Crystal record: CuAg3Ge4P4S4 (R3m)

This crystal was built from CuGePS (R3m; itself a constructed crystal) by replacing 75% of the Cu by Ag in an ordered pattern.

Structure relaxed by r2SCAN in our DFT code. Relaxed separately: PBEsol (our DFT code) and the machine-learned potential PET-MAD-S 1.6.

Computing times, on virtual CPUs of a shared AMD EPYC server
Method | k-points | One run
r2SCAN (our DFT code) | 6×6×6 | 3.9 min on 1 CPU
r2SCAN (VASP) | 6×6×6 | not given
PBEsol (our DFT code) | 6×6×6 | 2.2 min on 1 CPU
SCAN+rVV10 (VASP) | 6×6×6 | not given
HSE06 (our DFT code) | 6×6×6 | 4.1 min on 16 CPUs
PET-MAD-S 1.6 | n/a | under 1 s on 1 CPU
One run is the wall time to compute the 16-atom cell from scratch, at fixed geometry with those k-points, plus any analysis of its bands, orbitals and charges, which differs between methods.

The formation energy's elemental references include orthorhombic P and the S8 molecule. The density of states is a broadened average over interpolated bands, and can be 20% or more from the value at the Fermi level itself.

The crystal is trigonal, R3m (No. 160, hexagonal axes), with a = 7.645 Å, c = 19.733 Å. Its sites are P 9b (0.1670, 0.3340, 0.2067), 3a (0, 0, 0.8802); S 9b (0.3157, 0.1579, 0.0485), 3a (0, 0, 0.3822); Ag 9b (0.1711, 0.3422, 0.3262); Cu 3a (0, 0, 0.9961); Ge 9b (0.3326, 0.1663, 0.1592), 3a (0, 0, 0.4910).

Property | Method and value
Formation energy (eV/atom) | r2SCAN gives −0.175, PBEsol gives −0.133, PET-MAD-S 1.6 gives −0.185
Volume per atom (Å³) | r2SCAN gives 20.81, PBEsol gives 20.47, PET-MAD-S 1.6 gives 20.91
Bulk modulus (GPa) | PBEsol gives 76, PET-MAD-S 1.6 gives 68
Density of states within 0.4 eV of E_F (states/eV per atom) | r2SCAN gives 0.10, PBEsol gives 0.15
Shear modulus (GPa) | PBEsol gives 26, PET-MAD-S 1.6 gives 30
Debye temperature from elasticity (K) | PBEsol gives 287, PET-MAD-S 1.6 gives 306

It has no band gap in r2SCAN.

At 0 K, PBEsol finds no imaginary vibration at the zone centre. Its r2SCAN energy of mixing from CuGePS and AgGePS in the R3m structure is +17 meV/atom.